Relaxed point defects in Ge3N4 (Fd-3m)

Each is one defect in a periodic cell, named by the atoms that it adds and removes. Nearby atoms may have rearranged, and its site needn't be the most stable one. Unless it was free, the lattice is the bulk crystal's, which may come from another functional.

N in place of one Ge atom (Ge35N49, charge -3), loosely relaxed in r2SCAN:
84
Lattice="-8.215 -4.1075 4.1075 -4.1075 4.1075 8.215 -4.1075 8.215 -4.1075" pbc="T T T"
Ge -4.168 6.076 -2.132
Ge -2.141 4.091 -2.002
N -6.122 6.229 -1.983
Ge -6.145 8.215 -2.044
N -10.201 4.041 -0.057
N -4.164 6.284 -0.063
N -6.064 8.157 -0.085
Ge -2.041 2.045 0.023
Ge -8.246 4.083 0.016
N -8.146 6.045 0.027
Ge -6.15 6.161 -0.013
N -4.039 1.958 0.093
N -6.269 4.155 0.084
Ge -7.221 1.013 1.025
Ge -7.195 9.235 0.969
Ge -11.281 5.135 1.054
N -8.341 8.121 1.742
N -4.042 0.069 2.015
N -10.356 1.971 1.973
N -2.111 1.996 2.002
N -8.155 4.188 2.004
N -6.212 6.099 1.959
Ge -8.206 6.25 2
N -8.308 -0.082 2.095
N -6.108 2.122 2.107
Ge -4.11 2.058 2.051
N -4.177 4.05 2.092
N -12.381 4.051 2.124
Ge -6.181 4.117 2.053
N -10.181 6.255 2.141
Ge -10.184 8.291 2.134
Ge -5.131 -1.012 3.124
Ge -9.254 3.089 3.061
Ge -5.112 7.185 3.061
N -4.175 2.155 4.01
N -6.083 4.038 4.034
N -8.104 6.391 4.021
N -10.359 8.171 4.026
N -8.27 -2.003 4.051
N -10.156 -0.076 4.08
Ge -8.206 -0.003 4.117
Ge -6.168 2.053 4.1
Ge -12.287 4.129 4.074
Ge -4.094 4.109 4.092
Ge -10.219 6.303 4.141
N -7.754 7.759 4.099
N -6.278 0.083 4.15
N -8.158 2.003 4.161
N -10.271 4.235 4.166
N -12.244 6.093 4.179
N -6.397 8.098 4.215
N -8.167 10.346 4.191
Ge -11.31 1.034 5.09
Ge -11.315 9.22 5.127
Ge -7.17 5.123 5.151
N -8.138 0.085 6.085
N -6.233 2.034 6.084
Ge -10.258 4.124 6.145
N -12.23 4.18 6.074
N -4.035 4.184 6.076
N -10.331 6.107 6.116
N -10.21 2.128 6.215
Ge -8.22 2.051 6.156
N -8.282 4.031 6.242
N -14.325 6.218 6.216
Ge -12.337 6.153 6.161
N -12.404 8.129 6.241
Ge -14.376 8.217 6.175
N -6.084 6.201 6.265
N -8.122 8.327 6.45
Ge -9.2 -1.011 7.189
Ge -5.114 3.099 7.212
Ge -9.237 7.196 7.244
Ge -10.267 2.057 8.213
N -8.298 2.136 8.157
N -10.211 4.046 8.15
Ge -8.22 4.102 8.235
Ge -14.516 6.116 8.189
N -12.457 6.177 8.151
N -10.317 0.069 8.276
N -12.238 1.97 8.269
N -6.245 4.178 8.298
N -10.331 1.995 10.209
Ge -12.321 2.058 10.269

N in place of one Ge atom (Ge35N49, charge -5), loosely relaxed in r2SCAN:
84
Lattice="-8.215 -4.1075 4.1075 -4.1075 4.1075 8.215 -4.1075 8.215 -4.1075" pbc="T T T"
Ge -4.15 6.092 -2.024
N -6.162 6.181 -1.957
N -10.116 3.979 -0.18
Ge -1.984 2.066 -0.003
Ge -8.27 4.104 -0.02
Ge -6.204 6.147 0.016
N -4.229 6.169 0.001
N -6.16 8.124 -0.022
N -4.036 1.995 0.06
N -6.251 4.161 0.072
N -8.157 6.097 0.065
Ge -7.187 1.035 0.988
Ge -7.195 9.239 1.034
N -11.715 4.661 1.491
Ge -10.258 0.016 2.042
N -4.08 0.062 1.989
N -10.334 1.988 1.972
N -2.133 2.009 1.986
Ge -4.105 2.063 2.05
N -8.152 4.168 1.984
N -6.253 6.091 2.002
N -8.274 -0.013 2.057
Ge -2.128 -0.032 2.086
N -6.092 2.119 2.111
N -4.189 4.037 2.136
Ge -6.19 4.104 2.058
Ge -8.273 6.173 2.059
Ge -10.258 8.191 2.055
N -8.252 8.202 2.12
N -12.488 3.934 2.202
N -10.114 6.339 2.184
Ge -9.279 3.118 3.04
Ge -5.163 -1.043 3.107
Ge -5.154 7.205 3.084
N -8.349 -1.869 3.93
N -10.247 -0.02 4.038
N -4.181 2.126 4.037
N -6.101 4.038 4.042
Ge -10.276 6.169 4.033
Ge -8.221 -0.02 4.085
Ge -6.167 2.049 4.109
Ge -4.106 4.109 4.12
N -8.261 6.23 4.069
N -10.195 8.196 4.06
Ge -8.22 8.229 4.085
N -6.224 0.092 4.161
N -8.159 2.001 4.156
Ge -12.37 4.073 4.172
N -10.336 4.168 4.181
N -12.258 6.103 4.163
N -6.234 8.307 4.166
N -8.15 10.21 4.16
Ge -11.328 1.009 5.147
Ge -7.197 5.145 5.126
Ge -11.296 9.231 5.124
N -8.151 0.088 6.088
Ge -8.21 2.048 6.146
N -6.222 2.007 6.093
Ge -10.261 4.114 6.141
N -12.258 4.166 6.116
N -4.044 4.182 6.079
N -10.329 6.096 6.068
Ge -12.324 6.186 6.137
N -8.159 8.263 6.093
N -10.207 2.117 6.227
N -8.278 4.04 6.214
N -14.3 6.203 6.176
N -6.126 6.238 6.19
Ge -14.363 8.213 6.181
N -12.356 8.155 6.17
Ge -9.209 -1.033 7.156
Ge -5.103 3.12 7.207
Ge -9.251 7.199 7.182
N -8.28 2.127 8.131
N -10.184 4.043 8.127
N -12.35 6.199 8.112
Ge -10.263 2.052 8.212
Ge -8.203 4.114 8.197
Ge -14.385 6.231 8.199
N -10.33 0.067 8.267
N -12.259 1.999 8.276
N -6.242 4.181 8.264
N -10.328 2.005 10.173
Ge -12.323 2.075 10.3

N in place of one Ge atom (Ge35N49, charge +2, atomic moments summing to 0.7 μB), loosely relaxed in r2SCAN:
84
Lattice="-8.215 -4.1075 4.1075 -4.1075 4.1075 8.215 -4.1075 8.215 -4.1075" pbc="T T T"
Ge -4.119 5.997 -2.049
N -6.05 6.272 -1.986
N -10.077 3.919 -0.183
N -4.169 6.262 -0.112
N -6.055 8.155 -0.112
Ge -2.204 2.055 -0.002
Ge -8.192 4.113 0.005
N -8.146 6.103 0.047
Ge -6.177 6.168 0.004
N -4.103 1.976 0.067
N -6.229 4.183 0.057
Ge -7.176 1.012 1.04
Ge -7.171 9.26 1.024
N -12.025 5.225 1.083
N -12.249 4.345 1.843
N -4.114 0.05 2.002
N -10.364 1.98 1.992
N -2.152 1.967 1.97
N -8.15 4.175 1.982
N -6.239 6.099 1.966
Ge -8.26 6.164 2.043
Ge -2.218 -0.018 2.068
N -6.109 2.123 2.135
Ge -4.16 2.054 2.06
N -4.184 4.046 2.104
Ge -6.184 4.119 2.061
Ge -10.261 8.182 2.058
N -8.235 8.186 2.106
N -8.284 -0.117 2.171
N -10.133 6.303 2.182
Ge -9.278 3.12 3.05
Ge -5.199 -1.063 3.117
Ge -5.167 7.18 3.069
N -10.182 -0.102 4.049
N -4.171 2.116 4.033
N -6.084 4.042 4.045
Ge -8.232 0.144 4.116
Ge -6.157 2.068 4.128
Ge -4.106 4.089 4.091
Ge -10.268 6.167 4.059
N -8.243 6.22 4.07
N -10.186 8.175 4.067
Ge -8.207 8.189 4.081
N -6.272 0.068 4.175
N -8.166 2.041 4.171
Ge -12.332 4.113 4.239
N -10.373 4.174 4.162
N -12.273 6.079 4.164
N -6.219 8.271 4.193
N -8.143 10.209 4.208
N -8.158 -2.214 4.317
Ge -11.289 1.033 5.144
Ge -7.183 5.122 5.141
Ge -11.276 9.247 5.122
N -8.169 0.067 6.082
N -6.234 1.985 6.1
N -12.266 4.167 6.129
N -4.045 4.178 6.107
N -10.35 6.08 6.075
N -8.144 8.217 6.112
N -10.2 2.125 6.227
Ge -8.203 2.064 6.18
N -8.282 4.042 6.238
Ge -10.262 4.114 6.159
N -14.283 6.216 6.214
Ge -12.308 6.182 6.168
N -12.36 8.158 6.206
Ge -6.153 8.196 6.162
N -6.053 6.21 6.284
Ge -9.248 -1.04 7.176
Ge -5.136 3.075 7.204
Ge -9.294 7.167 7.179
N -12.27 1.981 8.242
Ge -10.268 2.038 8.197
N -8.29 2.116 8.162
N -10.217 4.021 8.15
Ge -8.259 4.088 8.219
Ge -14.366 6.131 8.217
N -12.362 6.194 8.158
N -10.341 0.059 8.274
N -6.248 4.179 8.306
Ge -12.334 2.036 10.137
Ge -10.263 -0.008 10.243
N -10.383 1.973 10.208

N in place of one Ge atom (Ge35N49, charge -2, atomic moments summing to 0.8 μB), loosely relaxed in r2SCAN:
84
Lattice="-8.215 -4.1075 4.1075 -4.1075 4.1075 8.215 -4.1075 8.215 -4.1075" pbc="T T T"
Ge -4.171 6.075 -2.139
Ge -2.128 4.102 -1.985
N -6.123 6.229 -1.988
Ge -6.146 8.216 -2.046
N -10.202 4.049 -0.059
N -4.166 6.265 -0.068
N -6.074 8.15 -0.081
Ge -2.041 2.049 0.03
Ge -8.248 4.089 0.006
N -8.151 6.061 0.025
Ge -6.155 6.157 -0.024
N -4.039 1.969 0.09
N -6.27 4.153 0.076
Ge -7.221 1.019 1.024
Ge -7.199 9.231 0.979
Ge -11.281 5.135 1.057
N -6.226 6.083 1.949
N -8.31 8.13 1.855
N -4.042 0.073 2.007
N -10.353 1.964 1.964
N -2.113 1.997 2.005
Ge -6.183 4.109 2.047
N -8.162 4.199 2.003
Ge -8.218 6.24 1.983
N -8.318 -0.074 2.106
N -6.111 2.122 2.111
Ge -4.11 2.059 2.052
N -12.38 4.047 2.13
N -4.18 4.051 2.099
Ge -10.182 8.294 2.145
N -10.176 6.252 2.15
Ge -5.118 7.14 3.038
Ge -5.138 -1.01 3.104
Ge -9.26 3.085 3.064
N -4.176 2.149 4.015
N -6.082 4.041 4.032
N -8.093 6.36 4.044
N -10.352 8.165 4.033
N -8.267 -1.996 4.053
N -10.162 -0.071 4.084
Ge -8.199 -0.003 4.127
Ge -6.165 2.05 4.104
Ge -12.298 4.119 4.078
Ge -4.093 4.108 4.093
Ge -10.246 6.298 4.142
N -7.731 7.735 4.106
N -6.257 0.081 4.16
N -8.157 2.003 4.164
N -10.287 4.23 4.174
N -12.255 6.087 4.183
N -6.36 8.089 4.169
N -8.161 10.341 4.188
Ge -11.305 1.038 5.105
Ge -11.316 9.223 5.121
Ge -7.136 5.12 5.162
N -8.134 0.083 6.087
N -6.23 2.035 6.086
N -12.256 4.174 6.095
N -4.037 4.191 6.075
N -10.336 6.103 6.111
N -10.205 2.134 6.218
Ge -8.214 2.056 6.155
Ge -10.264 4.127 6.151
N -8.279 4.055 6.228
N -14.328 6.219 6.216
Ge -12.346 6.156 6.161
N -12.408 8.136 6.239
N -6.079 6.214 6.267
N -8.124 8.305 6.366
Ge -9.206 -1.012 7.19
Ge -5.112 3.099 7.212
Ge -9.236 7.197 7.231
N -8.296 2.145 8.148
N -10.21 4.051 8.149
N -12.46 6.178 8.149
Ge -10.265 2.063 8.211
Ge -8.216 4.112 8.231
Ge -14.512 6.137 8.184
N -10.321 0.074 8.277
N -12.245 1.981 8.271
N -6.241 4.183 8.294
N -10.335 2.001 10.2
Ge -10.271 0.006 10.277
Ge -12.319 2.061 10.274

N in place of one Ge atom (Ge35N49, charge -4, atomic moments summing to 0.7 μB), loosely relaxed in r2SCAN:
84
Lattice="-8.215 -4.1075 4.1075 -4.1075 4.1075 8.215 -4.1075 8.215 -4.1075" pbc="T T T"
Ge -4.149 6.096 -2.023
N -6.136 6.197 -1.964
N -10.101 3.962 -0.198
Ge -1.996 2.075 -0.003
Ge -8.263 4.1 -0.028
Ge -6.203 6.153 0.012
N -4.219 6.181 -0.015
N -6.142 8.126 -0.036
N -4.04 1.995 0.063
N -6.246 4.166 0.067
N -8.158 6.096 0.061
Ge -7.181 1.031 0.994
Ge -7.185 9.241 1.023
N -11.595 4.551 1.492
N -4.072 0.065 1.991
N -10.36 1.978 1.976
N -2.138 2.009 1.989
N -8.158 4.171 1.979
N -6.26 6.09 1.997
N -8.277 -0.016 2.063
Ge -2.109 -0.015 2.073
N -6.093 2.122 2.111
Ge -4.109 2.064 2.052
N -4.192 4.042 2.137
Ge -6.193 4.106 2.057
Ge -8.288 6.172 2.05
Ge -10.261 8.199 2.054
N -8.249 8.197 2.111
N -12.481 3.941 2.224
N -10.134 6.347 2.183
Ge -9.302 3.123 3.032
Ge -5.172 -1.043 3.105
Ge -5.163 7.197 3.085
N -8.355 -1.868 3.954
N -10.255 -0.021 4.04
N -4.182 2.128 4.034
N -6.105 4.04 4.041
Ge -10.278 6.176 4.036
Ge -8.228 -0.015 4.09
Ge -6.174 2.053 4.105
Ge -4.113 4.112 4.122
N -8.261 6.234 4.061
N -10.192 8.196 4.059
Ge -8.219 8.224 4.082
N -6.227 0.096 4.16
N -8.169 2.004 4.154
Ge -12.362 4.079 4.17
N -10.344 4.173 4.186
N -12.265 6.097 4.166
N -6.234 8.309 4.163
N -8.157 10.207 4.18
Ge -11.322 1.015 5.149
Ge -7.194 5.149 5.126
Ge -11.284 9.241 5.121
N -8.158 0.094 6.095
N -6.226 2.004 6.092
Ge -8.215 2.053 6.145
Ge -10.262 4.115 6.146
N -12.263 4.167 6.113
N -4.045 4.179 6.083
N -10.334 6.093 6.066
Ge -12.323 6.185 6.14
N -8.166 8.268 6.092
N -10.212 2.123 6.231
N -8.279 4.043 6.216
N -14.298 6.201 6.17
N -6.125 6.24 6.193
Ge -14.359 8.21 6.175
N -12.346 8.156 6.164
Ge -9.224 -1.026 7.164
Ge -5.111 3.114 7.207
Ge -9.259 7.19 7.18
N -8.279 2.132 8.135
N -10.184 4.042 8.131
N -12.345 6.196 8.115
Ge -10.268 2.056 8.216
Ge -8.203 4.114 8.201
Ge -14.379 6.222 8.193
N -10.334 0.071 8.269
N -12.264 1.997 8.284
N -6.237 4.183 8.268
N -10.333 2.002 10.176
Ge -12.323 2.072 10.317
Ge -14.369 4.118 10.257

Ge in place of one N atom (Ge37N47, charge +1, atomic moments summing to 1.5 μB), loosely relaxed in r2SCAN:
84
Lattice="-8.215 -4.1075 4.1075 -4.1075 4.1075 8.215 -4.1075 8.215 -4.1075" pbc="T T T"
Ge -4.124 6.138 -2.038
N -6.121 6.208 -1.974
N -10.217 3.96 -0.16
N -4.168 6.233 -0.06
N -6.089 8.144 -0.068
Ge -2.089 2.062 -0.026
Ge -8.222 4.123 0.009
Ge -6.142 6.162 -0.011
N -4.045 1.984 0.073
N -6.225 4.187 0.078
N -8.136 6.104 0.067
Ge -11.582 4.85 0.737
Ge -7.185 1.029 1.027
Ge -7.161 9.258 1.004
N -4.052 0.062 1.981
N -10.341 2.004 1.979
N -2.113 1.974 1.977
Ge -6.139 4.091 2.042
N -8.131 4.173 1.993
Ge -10.33 6.086 1.988
N -6.158 6.103 1.991
N -8.274 -0.06 2.121
Ge -10.25 0.018 2.07
Ge -2.094 -0.027 2.06
Ge -4.094 2.049 2.057
N -6.085 2.117 2.109
N -12.479 3.96 2.103
N -4.167 4.035 2.115
Ge -8.026 6.232 2.123
N -8.224 8.208 2.151
Ge -5.141 -1.031 3.078
Ge -9.24 3.081 3.081
Ge -5.094 7.21 3.094
N -8.369 -2.007 3.95
N -10.199 -0.06 4.046
N -4.178 2.116 4.033
N -6.093 4.042 4.029
Ge -8.204 -0.013 4.115
Ge -6.172 2.066 4.076
Ge -12.311 4.123 4.098
Ge -4.108 4.101 4.097
N -8.225 6.264 4.095
N -10.169 8.208 4.096
Ge -8.18 8.249 4.14
N -6.224 0.075 4.168
N -8.146 1.983 4.173
N -10.327 4.174 4.189
N -12.252 6.104 4.184
N -6.202 8.289 4.185
N -8.143 10.221 4.177
Ge -10.198 6.231 4.294
Ge -11.293 1.029 5.135
Ge -7.169 5.126 5.151
Ge -11.316 9.258 5.159
N -8.151 0.075 6.096
N -6.242 2.045 6.078
Ge -8.244 2.065 6.148
N -12.242 4.187 6.095
N -4.045 4.168 6.084
N -8.134 8.289 6.117
Ge -6.096 0.181 6.224
N -10.211 2.117 6.235
N -8.291 4.041 6.227
Ge -10.278 4.092 6.181
N -10.328 6.103 6.162
N -14.293 6.208 6.199
Ge -12.33 6.162 6.178
N -6.11 6.236 6.21
N -12.388 8.144 6.231
Ge -9.242 -1.031 7.179
Ge -5.141 3.087 7.179
Ge -9.225 7.21 7.225
N -8.287 2.116 8.142
Ge -10.262 2.049 8.226
N -10.205 4.035 8.153
Ge -8.223 4.1 8.212
Ge -14.358 6.138 8.196
N -12.38 6.233 8.152
N -10.339 0.062 8.268
N -12.247 1.984 8.275
N -6.236 4.168 8.275
Ge -10.26 -0.027 10.225
N -10.343 1.974 10.207
Ge -12.346 2.062 10.231

Ge in place of one N atom (Ge37N47, charge +3), loosely relaxed in r2SCAN:
84
Lattice="-8.215 -4.1075 4.1075 -4.1075 4.1075 8.215 -4.1075 8.215 -4.1075" pbc="T T T"
Ge -4.141 6.125 -2.033
N -6.149 6.201 -1.952
N -10.207 3.996 -0.123
N -4.169 6.233 -0.052
N -6.088 8.151 -0.074
Ge -2.11 2.05 -0.034
Ge -8.229 4.132 0.02
Ge -6.151 6.172 0.014
N -4.07 1.98 0.076
N -6.245 4.2 0.095
N -8.196 6.111 0.134
Ge -11.567 4.864 0.758
Ge -7.195 1.023 1.031
Ge -7.141 9.269 0.985
N -4.091 0.043 1.99
N -10.342 2.008 1.997
N -2.174 1.952 1.967
N -8.187 4.23 2.01
N -6.183 6.114 1.999
N -8.27 -0.063 2.131
Ge -10.245 0.027 2.085
Ge -2.12 -0.043 2.056
Ge -4.134 2.035 2.053
N -6.12 2.12 2.123
N -12.494 3.924 2.083
N -4.181 4.029 2.12
Ge -6.149 4.113 2.054
Ge -8.071 6.205 2.098
Ge -10.027 8.484 2.125
N -8.183 8.175 2.153
Ge -11.088 6.393 2.279
Ge -5.167 -1.044 3.098
Ge -9.253 3.092 3.088
Ge -5.107 7.223 3.082
N -8.384 -2.032 3.921
N -4.195 2.106 4.04
N -6.109 4.034 4.03
N -12.227 6.107 3.968
N -10.204 -0.075 4.055
Ge -8.218 -0.038 4.109
Ge -6.189 2.068 4.074
Ge -12.316 4.108 4.074
Ge -4.137 4.105 4.102
N -8.196 6.272 4.056
N -10.134 8.219 4.103
N -8.156 1.959 4.202
N -10.323 4.259 4.155
Ge -8.124 8.266 4.155
N -6.184 8.312 4.194
N -8.134 10.225 4.166
N -6.229 0.039 4.261
Ge -10.036 6.244 4.379
Ge -11.305 1.016 5.135
Ge -7.153 5.117 5.153
Ge -11.321 9.259 5.157
N -8.13 -0.144 6.102
N -6.242 2.071 6.093
N -12.239 4.213 6.061
N -4.053 4.167 6.083
N -8.134 8.284 6.125
N -10.19 2.097 6.22
Ge -8.224 2.104 6.154
Ge -10.285 4.084 6.182
N -8.301 4.055 6.217
N -10.329 6.116 6.187
N -14.265 6.225 6.178
Ge -12.307 6.174 6.221
N -6.125 6.242 6.201
N -12.396 8.137 6.22
Ge -9.423 -1.025 7.186
Ge -5.139 3.124 7.203
Ge -9.228 7.231 7.258
N -8.297 2.093 8.118
N -10.222 4.031 8.144
Ge -10.281 2.058 8.226
Ge -8.247 4.1 8.217
Ge -14.35 6.16 8.221
N -12.38 6.248 8.168
N -10.387 0.083 8.286
N -12.262 1.995 8.26
N -6.271 4.166 8.282
Ge -10.274 -0.008 10.244
N -10.351 1.977 10.206
Ge -12.362 2.06 10.218

Ge in place of one N atom (Ge37N47, charge +5), loosely relaxed in r2SCAN:
84
Lattice="-8.215 -4.1075 4.1075 -4.1075 4.1075 8.215 -4.1075 8.215 -4.1075" pbc="T T T"
Ge -4.117 6.12 -1.962
N -6.144 6.2 -1.917
Ge -6.211 8.185 -1.945
Ge -2.097 2.114 0.003
N -10.381 4.141 -0.016
Ge -8.113 4.092 0.009
N -4.134 6.237 -0.012
N -6.113 8.134 0.003
N -4.023 1.98 0.084
N -6.198 4.202 0.113
N -8.345 6.097 0.125
Ge -6.061 6.161 0.056
Ge -12.22 4.424 0.489
Ge -7.189 1.042 1.048
Ge -10.284 5.88 0.959
Ge -7.194 9.26 1.05
N -4.014 0.092 1.946
N -10.352 2.008 1.993
N -2.093 1.958 1.977
N -8.175 4.255 1.986
N -6.135 6.104 2.013
N -8.269 -0.054 2.141
Ge -10.245 0.019 2.07
N -6.079 2.126 2.124
Ge -4.072 2.076 2.072
N -4.146 4.036 2.129
Ge -6.105 4.102 2.079
N -12.466 3.963 2.22
Ge -7.967 6.214 2.195
N -8.308 8.131 2.167
Ge -5.132 -0.976 2.969
Ge -9.258 3.117 3.078
Ge -5.073 7.226 3.12
N -6.083 4.057 4.048
N -10.196 8.141 4.044
N -8.132 -2 4.053
N -10.177 -0.057 4.06
Ge -8.215 0.048 4.107
Ge -6.17 2.083 4.069
N -4.175 2.116 4.054
Ge -12.294 4.131 4.146
Ge -4.078 4.116 4.095
N -8.286 6.251 4.078
N -6.21 0.021 4.178
N -8.147 2.016 4.163
N -10.314 4.238 4.175
N -12.209 6.109 4.174
Ge -8.204 8.239 4.163
N -6.223 8.286 4.191
N -8.158 10.26 4.175
Ge -10.239 6.199 4.31
Ge -11.266 1.028 5.166
Ge -7.15 5.131 5.177
Ge -11.328 9.257 5.165
N -6.265 1.991 6.027
N -8.103 0.053 6.085
Ge -8.238 2.083 6.146
N -12.237 4.207 6.118
N -4.029 4.177 6.078
N -8.139 8.288 6.122
Ge -6.153 0.135 6.212
N -10.182 2.14 6.229
Ge -10.272 4.118 6.195
N -10.335 6.119 6.183
Ge -12.337 6.167 6.196
N -8.254 4.06 6.264
N -14.312 6.248 6.268
N -6.064 6.248 6.259
N -12.406 8.153 6.279
Ge -5.152 2.995 7.026
Ge -9.207 -1.044 7.173
Ge -9.215 7.204 7.227
N -8.242 2.155 8.143
Ge -10.256 2.046 8.2
N -10.222 4.052 8.164
Ge -8.299 4.134 8.222
Ge -14.36 6.138 8.246
N -12.405 6.266 8.186
N -10.301 0.059 8.262
N -12.231 1.991 8.28
N -5.945 4.187 8.284
Ge -10.256 0.008 10.233
N -10.32 1.989 10.159
Ge -12.3 2.09 10.236

Ge in place of one N atom (Ge37N47, charge -1), loosely relaxed in r2SCAN:
84
Lattice="-8.215 -4.1075 4.1075 -4.1075 4.1075 8.215 -4.1075 8.215 -4.1075" pbc="T T T"
Ge -4.12 6.142 -2.044
N -6.096 6.223 -1.985
N -10.217 3.968 -0.147
N -4.173 6.229 -0.06
N -6.089 8.145 -0.07
Ge -2.08 2.063 -0.025
Ge -8.218 4.127 0.009
N -8.091 6.095 -0.008
Ge -6.15 6.162 -0.025
N -4.04 1.985 0.06
N -6.214 4.179 0.058
Ge -11.521 4.909 0.799
Ge -7.184 1.036 1.028
Ge -7.153 9.26 1.02
N -4.039 0.065 1.976
N -10.341 2.004 1.979
N -2.111 1.979 1.972
N -8.083 4.104 1.983
Ge -6.141 4.083 2.031
Ge -10.281 6.145 2.036
N -6.182 6.09 1.98
N -8.281 -0.055 2.117
Ge -10.256 0.018 2.063
Ge -2.079 -0.021 2.059
Ge -4.089 2.047 2.054
N -6.06 2.12 2.092
N -12.467 3.968 2.103
N -4.161 4.038 2.115
Ge -8.081 6.202 2.097
N -8.195 8.235 2.152
Ge -5.131 -1.025 3.082
Ge -9.237 3.09 3.083
Ge -5.123 7.199 3.089
N -8.361 -2.003 3.959
N -10.202 -0.055 4.038
N -4.164 2.12 4.03
N -6.086 4.036 4.033
Ge -8.198 -0.005 4.121
N -6.228 0.121 4.096
Ge -6.167 2.058 4.068
Ge -12.311 4.125 4.102
Ge -4.109 4.099 4.103
N -8.2 6.26 4.119
N -10.17 8.235 4.124
Ge -8.194 8.234 4.126
N -8.148 1.991 4.172
N -10.338 4.103 4.237
N -12.326 6.095 4.229
Ge -10.229 6.203 4.235
N -6.204 8.29 4.188
N -8.14 10.219 4.18
Ge -11.291 1.036 5.135
Ge -7.17 5.132 5.149
Ge -11.301 9.26 5.167
N -8.222 0.12 6.093
N -6.244 2.023 6.076
N -12.261 4.179 6.106
N -4.049 4.166 6.089
N -10.339 6.09 6.136
N -8.132 8.29 6.115
Ge -6.117 0.129 6.207
Ge -8.252 2.059 6.152
N -8.286 4.036 6.233
Ge -10.288 4.084 6.178
N -14.303 6.223 6.223
Ge -12.344 6.163 6.17
N -6.1 6.235 6.22
N -12.39 8.145 6.231
N -10.228 2.12 6.259
Ge -9.238 -1.025 7.188
Ge -5.139 3.07 7.18
Ge -9.23 7.198 7.196
N -12.379 6.23 8.146
Ge -10.266 2.048 8.231
N -8.289 2.121 8.156
N -10.206 4.038 8.159
Ge -8.218 4.099 8.211
Ge -14.364 6.143 8.2
N -10.344 0.065 8.281
N -12.259 1.985 8.28
N -6.231 4.166 8.271
Ge -10.26 -0.021 10.241
N -10.348 1.979 10.209
Ge -12.344 2.062 10.24

Ge in place of one N atom (Ge37N47, charge -3), loosely relaxed in r2SCAN:
84
Lattice="-8.215 -4.1075 4.1075 -4.1075 4.1075 8.215 -4.1075 8.215 -4.1075" pbc="T T T"
Ge -4.125 6.128 -2.027
N -6.109 6.205 -1.988
Ge -6.195 8.197 -2.024
N -10.107 3.937 -0.176
Ge -2.081 2.095 -0.012
Ge -8.206 4.101 -0.011
N -8.094 6.082 -0.016
Ge -6.166 6.157 -0.019
N -4.191 6.198 -0.032
N -6.126 8.136 -0.046
N -4.054 2.014 0.075
N -6.221 4.169 0.062
Ge -11.718 4.711 0.602
Ge -7.17 1.043 1.026
Ge -7.18 9.246 1.029
Ge -10.411 6.056 1.908
N -4.05 0.077 2.005
N -10.33 1.996 1.989
N -2.113 2.001 1.99
N -8.086 4.084 1.98
Ge -6.154 4.085 2.047
N -6.211 6.083 1.983
Ge -10.256 0.021 2.063
N -8.276 -0.021 2.098
N -6.057 2.128 2.111
Ge -4.092 2.054 2.071
N -4.164 4.048 2.128
Ge -8.147 6.176 2.063
N -8.208 8.2 2.145
N -12.496 3.937 2.212
Ge -5.132 -1.012 3.1
Ge -9.232 3.083 3.088
Ge -5.126 7.196 3.081
N -8.382 -1.881 3.938
N -10.222 -0.021 4.043
N -4.153 2.133 4.038
N -6.086 4.052 4.037
Ge -8.2 0.03 4.119
N -6.219 0.145 4.101
Ge -6.138 2.08 4.129
Ge -12.331 4.101 4.114
Ge -4.092 4.121 4.094
N -8.224 6.236 4.096
N -10.175 8.2 4.111
Ge -8.195 8.197 4.125
N -8.128 2.011 4.192
N -10.34 4.084 4.234
N -12.336 6.083 4.225
Ge -10.258 6.176 4.172
N -6.194 8.269 4.184
N -8.111 10.118 4.209
Ge -7.173 5.138 5.147
Ge -11.29 9.246 5.14
Ge -11.294 1.042 5.15
N -4.013 4.206 6.006
N -8.219 0.145 6.101
N -6.182 2.058 6.138
N -12.258 4.169 6.099
N -10.336 6.082 6.109
Ge -14.343 8.197 6.125
N -8.135 8.27 6.125
Ge -6.113 0.117 6.207
Ge -8.191 2.08 6.182
Ge -10.273 4.085 6.165
N -8.282 4.052 6.234
N -14.308 6.206 6.21
Ge -12.339 6.157 6.154
N -6.107 6.244 6.212
N -12.366 8.135 6.194
N -10.209 2.128 6.263
Ge -9.22 -1.011 7.187
Ge -9.239 7.196 7.193
Ge -4.968 3.243 7.352
N -12.351 6.198 8.128
Ge -10.249 2.055 8.228
N -8.282 2.133 8.167
N -10.192 4.048 8.156
Ge -8.226 4.122 8.227
Ge -14.347 6.128 8.195
N -10.314 0.078 8.27
N -12.245 2.014 8.265
N -6.314 4.206 8.307
N -10.33 2.001 10.207
Ge -12.331 2.095 10.239
